Relaxed structures from a DFT study of a free-standing (001) film of 6 cation layers cut from polar orthorhombic (Pca21) ZrO2; polar axis c, at +3% biaxial strain, bare, faces named by its polarization as cut

They can include metastable forms, forms that only their symmetry keeps from distorting, and reference structures, such as a clean host or a free molecule. Many lattices were held, and may come from another functional. Learned potentials proposed many of the starting structures, and made any amorphous part.

A bulk crystal (ZrO2), relaxed in r2SCAN+rVV10 with the lattice of the film's plane held:
{"group": "Pca2_1", "cell": {"a": 5.431, "b": 5.214, "c": 5.003}, "sites": [["O", "4a", 0.1374, 0.0607, 0.5999], ["O", "4a", 0.2147, 0.5269, 0.9985], ["Zr", "4a", 0.0294, 0.2631, 0.2506]]}

A film (24 O and 12 Zr atoms), relaxed in r2SCAN+rVV10:
36
Lattice="5.2141 0 0 0 5.4313 0 0 0 28.3" pbc="T T F"
O 4.943 1.884 6.986
O 0.261 4.6 6.986
Zr 0.919 0.742 8.031
Zr 4.285 3.458 8.031
O 2.556 2.032 8.783
O 2.649 4.748 8.782
O 0.03 2.232 9.474
O 5.176 4.947 9.475
Zr 3.638 0.802 10.233
Zr 1.568 3.518 10.233
O 2.997 2.557 11.292
O 2.21 5.272 11.293
O 4.798 0.839 11.974
O 0.408 3.555 11.973
Zr 4.151 2.614 13.027
Zr 1.057 5.329 13.027
O 2.564 1.187 13.883
O 2.643 3.903 13.883
O 0.037 1.385 14.418
O 5.171 4.1 14.418
Zr 1.544 2.674 15.274
Zr 3.665 5.39 15.274
O 3.017 1.733 16.327
O 2.192 4.448 16.328
O 4.817 0.016 17.009
O 0.39 2.732 17.008
Zr 4.176 1.771 18.068
Zr 1.032 4.486 18.068
O 2.569 0.341 18.826
O 2.638 3.057 18.826
O 0.044 0.542 19.518
O 5.164 3.257 19.518
Zr 1.68 1.833 20.27
Zr 3.527 4.549 20.27
O 2.873 0.693 21.314
O 2.335 3.409 21.314
